Relaxed structures from a DFT study of these cases:
- Cl in place of one Mo atom 1.2 Å below the Si-terminated hexagonal MoSi2(10-11) surface
- Cl in place of one Mo atom 1.7 Å below the Si-terminated hexagonal MoSi2(10-11) surface
- Cl in place of one Mo atom 2.4 Å below the Si-terminated hexagonal MoSi2(10-11) surface
- Cl in place of one Mo atom 4.6 Å below the Si-terminated hexagonal MoSi2(10-11) surface

They can include metastable forms, forms that only their symmetry keeps from distorting, and reference structures, such as a clean host or a free molecule. Many lattices were held, and may come from another functional. Learned potentials proposed many of the starting structures, and made any amorphous part.

A slab (1 Cl, 17 Mo and 40 Si atoms), relaxed in rev-vdW-DF2 with the first 18 atoms held:
58
Lattice="8.0505 0 0 -2.6412 8.8361 0 0 0 23.8" pbc="T T F"
Si 4.406 2.539 5.5
Si 6.859 3.272 5.518
Si 3.085 6.957 5.5
Si 5.538 7.69 5.518
Si 1.932 0.578 6.096
Si 0.611 4.996 6.096
Mo 4.406 0.114 6.648
Si 6.879 0.835 6.639
Mo 3.085 4.532 6.648
Si 5.559 5.253 6.639
Mo 0.622 2.592 7.217
Mo -0.699 7.01 7.217
Si 3.085 2.107 7.795
Mo 5.548 2.862 7.786
Si 1.764 6.525 7.795
Mo 4.228 7.28 7.786
Si 0.632 0.189 8.338
Si -0.689 4.607 8.338
Si 5.501 0.472 8.893
Si 1.749 4.175 8.866
Si 4.183 4.9 8.891
Si 0.431 8.588 8.865
Si 7.312 2.175 9.5
Si 5.985 6.604 9.506
Si 2.892 6.858 10.046
Mo 1.737 1.72 10.086
Si 4.206 2.44 10.052
Mo 0.403 6.135 10.061
Mo 5.976 4.213 10.608
Mo 4.674 8.63 10.608
Mo 4.188 0.038 11.161
Si 0.38 3.703 11.195
Mo 2.859 4.46 11.177
Si -0.914 8.126 11.214
Si 5.98 1.772 11.725
Si 4.649 6.21 11.779
Si -0.976 5.777 12.316
Si 0.383 1.31 12.428
Si 2.834 2.118 12.415
Si 1.486 6.516 12.372
Si 4.618 3.824 12.996
Si 3.259 8.207 12.976
Mo 7.055 3.297 13.39
Si 1.47 4.048 13.438
Mo -2.284 7.783 13.39
Si 0.115 8.52 13.537
Mo 4.598 1.364 14.03
Mo 3.322 5.794 14.067
Mo 0.11 6.04 14.524
Si 7.069 0.945 14.56
Si 5.758 5.172 14.849
Si 3.024 3.24 15.113
Si 1.873 7.803 15.168
Si 0.427 3.716 15.716
Si 4.445 7.529 15.717
Si 6.035 2.886 15.806
Si -1.295 7.461 15.926
Cl 1.821 0.25 17.182

A slab (1 Cl, 17 Mo and 40 Si atoms), relaxed in rev-vdW-DF2 with the first 18 atoms held:
58
Lattice="8.0505 0 0 -2.6412 8.8361 0 0 0 23.8" pbc="T T F"
Si 4.406 2.539 5.5
Si 6.859 3.272 5.518
Si 3.085 6.957 5.5
Si 5.538 7.69 5.518
Si 1.932 0.578 6.096
Si 0.611 4.996 6.096
Mo 4.406 0.114 6.648
Si 6.879 0.835 6.639
Mo 3.085 4.532 6.648
Si 5.559 5.253 6.639
Mo 0.622 2.592 7.217
Mo -0.699 7.01 7.217
Si 3.085 2.107 7.795
Mo 5.548 2.862 7.786
Si 1.764 6.525 7.795
Mo 4.228 7.28 7.786
Si 0.632 0.189 8.338
Si -0.689 4.607 8.338
Si 5.503 0.472 8.894
Si 1.744 4.174 8.865
Si 4.178 4.896 8.893
Si 0.429 8.589 8.866
Si 7.315 2.181 9.504
Si 5.984 6.605 9.505
Si 2.889 6.859 10.042
Mo 1.73 1.718 10.084
Si 4.203 2.438 10.051
Mo 0.4 6.135 10.063
Mo 5.977 4.215 10.619
Mo 4.676 8.63 10.614
Mo 4.189 0.038 11.164
Si 0.384 3.708 11.208
Mo 2.845 4.452 11.164
Si -0.91 8.126 11.22
Si 5.988 1.773 11.728
Si 4.641 6.221 11.768
Si -0.966 5.78 12.326
Si 0.393 1.306 12.432
Si 2.812 2.118 12.42
Si 1.482 6.509 12.364
Si 4.649 3.832 12.895
Si 3.265 8.209 12.971
Mo -0.976 3.304 13.427
Mo -2.277 7.771 13.41
Si 1.495 4.005 13.5
Si 0.119 8.524 13.549
Mo 4.615 1.392 14.016
Mo 3.289 5.804 14.013
Mo 0.135 6.018 14.543
Si 7.073 0.973 14.554
Si 5.68 5.215 14.813
Si 3.389 3.414 15.06
Si 1.887 7.811 15.154
Si 4.381 7.616 15.717
Si 5.793 2.935 15.808
Si -0.068 3.809 15.844
Si -1.406 7.229 15.969
Cl 1.4 2.489 16.781

A slab (1 Cl, 17 Mo and 40 Si atoms), relaxed in rev-vdW-DF2 with the first 18 atoms held:
58
Lattice="8.0505 0 0 -2.6412 8.8361 0 0 0 23.8" pbc="T T F"
Si 4.406 2.539 5.5
Si 6.859 3.272 5.518
Si 3.085 6.957 5.5
Si 5.538 7.69 5.518
Si 1.932 0.578 6.096
Si 0.611 4.996 6.096
Mo 4.406 0.114 6.648
Si 6.879 0.835 6.639
Mo 3.085 4.532 6.648
Si 5.559 5.253 6.639
Mo 0.622 2.592 7.217
Mo -0.699 7.01 7.217
Si 3.085 2.107 7.795
Mo 5.548 2.862 7.786
Si 1.764 6.525 7.795
Mo 4.228 7.28 7.786
Si 0.632 0.189 8.338
Si -0.689 4.607 8.338
Si 5.499 0.476 8.882
Si 1.747 4.172 8.871
Si 4.179 4.906 8.891
Si 0.425 8.588 8.876
Si 7.311 2.183 9.496
Si 5.987 6.604 9.514
Si 4.201 2.443 10.039
Si 2.887 6.855 10.049
Mo 1.728 1.711 10.079
Mo 0.417 6.144 10.083
Mo 5.98 4.212 10.587
Mo 4.656 8.633 10.64
Mo 4.197 0.032 11.17
Si 0.383 3.705 11.218
Mo 2.845 4.486 11.184
Si -0.92 8.116 11.243
Si 5.947 1.798 11.705
Si 4.65 6.198 11.756
Si 0.332 1.357 12.336
Si -0.958 5.766 12.32
Si 2.774 2.096 12.365
Si 1.595 6.405 12.442
Si 3.313 8.223 12.974
Si 4.484 3.898 13.09
Mo 6.999 3.332 13.389
Si 1.498 4.09 13.536
Mo -2.293 7.704 13.454
Si 0.252 8.415 13.515
Mo 4.601 1.43 13.947
Mo 0.146 6.011 14.546
Mo 1.385 1.627 14.561
Si 6.96 1.046 14.664
Si 5.763 5.457 14.701
Si 3.232 3.212 15.189
Si 0.085 3.619 15.733
Si 5.705 3.314 15.816
Si -0.857 8.049 15.793
Si 1.396 8.757 15.845
Cl 2.199 6.553 15.93
Si 4.983 8.24 16.141

A slab (1 Cl, 17 Mo and 40 Si atoms), relaxed in rev-vdW-DF2 with the first 18 atoms held:
58
Lattice="8.0505 0 0 -2.6412 8.8361 0 0 0 23.8" pbc="T T F"
Si 4.406 2.539 5.5
Si 6.859 3.272 5.518
Si 3.085 6.957 5.5
Si 5.538 7.69 5.518
Si 1.932 0.578 6.096
Si 0.611 4.996 6.096
Mo 4.406 0.114 6.648
Si 6.879 0.835 6.639
Mo 3.085 4.532 6.648
Si 5.559 5.253 6.639
Mo 0.622 2.592 7.217
Mo -0.699 7.01 7.217
Si 3.085 2.107 7.795
Mo 5.548 2.862 7.786
Si 1.764 6.525 7.795
Mo 4.228 7.28 7.786
Si 0.632 0.189 8.338
Si -0.689 4.607 8.338
Si 5.5 0.48 8.887
Si 1.747 4.166 8.888
Si 4.173 4.905 8.9
Si 0.428 8.587 8.873
Si 7.317 2.19 9.497
Si 5.98 6.595 9.51
Si 4.204 2.423 10.048
Mo 1.74 1.728 10.086
Mo 0.406 6.131 10.071
Si 2.873 6.863 10.056
Mo 5.965 4.197 10.599
Mo 4.664 8.628 10.599
Mo 4.178 0.038 11.183
Si 0.397 3.719 11.235
Mo 2.851 4.501 11.246
Si -0.91 8.118 11.209
Si 5.966 1.766 11.697
Si 4.643 6.206 11.757
Si 0.333 1.353 12.305
Si -0.972 5.771 12.315
Si 2.77 2.144 12.445
Si 1.568 6.41 12.468
Si 4.597 3.807 12.968
Si 3.277 8.193 13.014
Mo 7.022 3.309 13.342
Mo -2.294 7.741 13.383
Si 0.143 8.46 13.502
Si 1.452 4.09 13.637
Mo 4.61 1.349 14.033
Mo 0.066 6.047 14.546
Mo 1.351 1.678 14.573
Si 7.043 0.951 14.677
Si 5.673 5.484 14.768
Si 2.011 7.629 15.077
Si 5.658 3.184 15.652
Si 0.062 3.654 15.709
Si 4.509 7.569 15.792
Si -1.186 8.027 15.768
Si 3.27 1.508 16.075
Cl 3.628 1.44 18.109

A slab (1 Cl, 17 Mo and 40 Si atoms), relaxed in rev-vdW-DF2 with the first 18 atoms held:
58
Lattice="8.0505 0 0 -2.6412 8.8361 0 0 0 23.8" pbc="T T F"
Si 4.406 2.539 5.5
Si 6.859 3.272 5.518
Si 3.085 6.957 5.5
Si 5.538 7.69 5.518
Si 1.932 0.578 6.096
Si 0.611 4.996 6.096
Mo 4.406 0.114 6.648
Si 6.879 0.835 6.639
Mo 3.085 4.532 6.648
Si 5.559 5.253 6.639
Mo 0.622 2.592 7.217
Mo -0.699 7.01 7.217
Si 3.085 2.107 7.795
Mo 5.548 2.862 7.786
Si 1.764 6.525 7.795
Mo 4.228 7.28 7.786
Si 0.632 0.189 8.338
Si -0.689 4.607 8.338
Si 1.776 4.187 8.843
Si 5.493 0.464 8.893
Si 4.198 4.891 8.901
Si 0.425 8.59 8.859
Si 7.284 2.165 9.528
Si 5.975 6.601 9.503
Si 4.193 2.44 10.035
Mo 0.413 6.133 10.044
Mo 1.724 1.728 10.078
Si 2.891 6.859 10.057
Mo 4.638 8.631 10.641
Mo 5.968 4.212 10.682
Si 0.434 3.786 10.996
Mo 4.166 0.016 11.17
Mo 2.85 4.482 11.236
Si -0.874 8.005 11.193
Si 5.84 1.781 11.786
Si 4.669 6.206 11.786
Si 0.632 1.056 12.223
Si 2.865 2.164 12.398
Si -0.926 5.739 12.39
Si 1.557 6.508 12.404
Si 4.751 3.819 13.027
Si 3.357 8.306 13.002
Cl -0.291 2.786 13.238
Mo -2.236 7.755 13.421
Si 0.224 8.471 13.531
Si 1.734 4.207 13.695
Mo 4.624 1.365 14.027
Mo 3.473 5.87 14.11
Mo 1.443 1.723 14.559
Mo 0.244 6.101 14.576
Si 5.914 5.397 14.855
Si 7.087 0.733 15.031
Si 2.045 7.796 15.173
Si 3.341 3.306 15.328
Si 5.824 3.065 15.571
Si 0.361 3.81 15.844
Si -1.083 8.088 15.763
Si 4.639 7.394 15.887

A slab (1 Cl, 17 Mo and 40 Si atoms), relaxed in rev-vdW-DF2 with the first 18 atoms held:
58
Lattice="8.0505 0 0 -2.6412 8.8361 0 0 0 23.8" pbc="T T F"
Si 4.406 2.539 5.5
Si 6.859 3.272 5.518
Si 3.085 6.957 5.5
Si 5.538 7.69 5.518
Si 1.932 0.578 6.096
Si 0.611 4.996 6.096
Mo 4.406 0.114 6.648
Si 6.879 0.835 6.639
Mo 3.085 4.532 6.648
Si 5.559 5.253 6.639
Mo 0.622 2.592 7.217
Mo -0.699 7.01 7.217
Si 3.085 2.107 7.795
Mo 5.548 2.862 7.786
Si 1.764 6.525 7.795
Mo 4.228 7.28 7.786
Si 0.632 0.189 8.338
Si -0.689 4.607 8.338
Si 5.501 0.474 8.897
Si 1.742 4.175 8.878
Si 4.181 4.891 8.892
Si 0.433 8.587 8.872
Si 7.306 2.171 9.481
Si 5.987 6.616 9.51
Si 4.222 2.421 10.048
Si 2.895 6.867 10.047
Mo 1.731 1.713 10.085
Mo 0.402 6.14 10.06
Mo 5.958 4.219 10.648
Mo 4.667 8.636 10.616
Mo 4.21 0.028 11.176
Si 0.346 3.668 11.199
Mo 2.847 4.462 11.181
Si -0.913 8.136 11.212
Si 6.001 1.841 11.834
Si 4.66 6.196 11.755
Si -0.956 5.744 12.34
Si 0.359 1.373 12.381
Si 2.819 2.1 12.366
Si 1.53 6.493 12.367
Si 4.721 3.785 12.905
Si 3.308 8.251 13.032
Si 1.47 4.04 13.409
Mo -2.268 7.764 13.388
Si 0.236 8.42 13.472
Mo 4.594 1.379 13.94
Mo 3.4 5.764 14.05
Mo 0.147 6.018 14.537
Mo 1.523 1.63 14.634
Si 7.038 1.106 14.748
Si 5.753 5.622 14.863
Si 3.425 3.365 15.073
Si 1.946 7.712 15.31
Si 0.7 3.758 15.62
Si 4.488 7.702 15.751
Si -1.149 7.885 15.784
Si 3.48 0.855 16.157
Cl 3.747 1.432 18.137

A slab (1 Cl, 17 Mo and 40 Si atoms), relaxed in rev-vdW-DF2 with the first 18 atoms held:
58
Lattice="8.0505 0 0 -2.6412 8.8361 0 0 0 23.8" pbc="T T F"
Si 4.406 2.539 5.5
Si 6.859 3.272 5.518
Si 3.085 6.957 5.5
Si 5.538 7.69 5.518
Si 1.932 0.578 6.096
Si 0.611 4.996 6.096
Mo 4.406 0.114 6.648
Si 6.879 0.835 6.639
Mo 3.085 4.532 6.648
Si 5.559 5.253 6.639
Mo 0.622 2.592 7.217
Mo -0.699 7.01 7.217
Si 3.085 2.107 7.795
Mo 5.548 2.862 7.786
Si 1.764 6.525 7.795
Mo 4.228 7.28 7.786
Si 0.632 0.189 8.338
Si -0.689 4.607 8.338
Si 5.512 0.411 8.896
Si 1.72 4.17 8.877
Si 4.167 4.907 8.924
Si 0.423 8.602 8.879
Si 7.304 2.152 9.498
Si 5.999 6.601 9.51
Si 4.333 2.351 9.968
Mo 1.767 1.815 10.1
Mo 0.393 6.117 10.114
Si 2.899 6.767 10.069
Mo 5.936 4.186 10.64
Mo 4.687 8.631 10.633
Si 0.268 3.778 11.144
Mo 4.171 0.044 11.206
Si -0.925 8.074 11.267
Cl 2.613 3.703 11.609
Si 5.966 1.811 11.799
Si 4.576 6.115 11.813
Si 0.351 1.35 12.361
Si -0.947 5.762 12.392
Si 1.53 6.509 12.42
Si 2.822 1.713 12.537
Si 3.319 8.241 13.039
Si 4.807 3.908 13.074
Mo -0.859 3.344 13.414
Mo -2.301 7.73 13.426
Si 0.216 8.392 13.655
Si 1.451 4.085 13.95
Mo 4.718 1.393 14.098
Mo 3.377 5.8 14.106
Mo 1.485 1.614 14.608
Mo 0.17 6.099 14.643
Si 7.152 0.874 14.817
Si 5.836 5.39 14.911
Si 3.363 3.312 15.135
Si 2.024 7.792 15.246
Si 5.877 3.052 15.732
Si 4.518 7.471 15.817
Si -1.177 8.021 15.834
Si 0.122 3.562 15.945

A slab (1 Cl, 17 Mo and 40 Si atoms), relaxed in rev-vdW-DF2 with the first 18 atoms held:
58
Lattice="8.0505 0 0 -2.6412 8.8361 0 0 0 23.8" pbc="T T F"
Si 4.406 2.539 5.5
Si 6.859 3.272 5.518
Si 3.085 6.957 5.5
Si 5.538 7.69 5.518
Si 1.932 0.578 6.096
Si 0.611 4.996 6.096
Mo 4.406 0.114 6.648
Si 6.879 0.835 6.639
Mo 3.085 4.532 6.648
Si 5.559 5.253 6.639
Mo 0.622 2.592 7.217
Mo -0.699 7.01 7.217
Si 3.085 2.107 7.795
Mo 5.548 2.862 7.786
Si 1.764 6.525 7.795
Mo 4.228 7.28 7.786
Si 0.632 0.189 8.338
Si -0.689 4.607 8.338
Si 5.483 0.47 8.903
Si 4.163 4.913 8.933
Si 0.427 8.606 8.853
Si 1.751 4.138 8.993
Si 7.29 2.167 9.489
Si 5.996 6.608 9.49
Mo 1.724 1.73 10.04
Si 4.189 2.459 10.035
Si 2.869 6.807 10.048
Mo 0.376 6.142 10.086
Mo 5.957 4.194 10.642
Mo 4.655 8.633 10.622
Si 0.349 3.754 11.144
Mo 4.165 0.048 11.15
Si -0.942 8.103 11.231
Si 5.979 1.816 11.745
Si 4.647 6.161 11.751
Cl 2.501 4.215 12.194
Si 0.369 1.395 12.332
Si 2.777 1.934 12.38
Si -0.935 5.719 12.375
Si 1.398 6.622 12.401
Si 3.283 8.206 12.911
Si 4.846 3.889 12.993
Mo 5.712 7.764 13.4
Mo -0.872 3.304 13.48
Si 0.176 8.486 13.549
Mo 3.331 5.777 13.941
Mo 4.645 1.413 13.954
Mo 1.465 1.553 14.581
Mo 0.143 6.213 14.575
Si 7.028 0.82 14.681
Si 5.815 5.429 14.853
Si 1.132 4.066 14.956
Si 3.343 3.202 15.084
Si 2.033 7.833 15.17
Si 5.721 3.122 15.67
Si 4.453 7.398 15.802
Si -1.203 8.032 15.757
Si -0.158 2.525 16.282
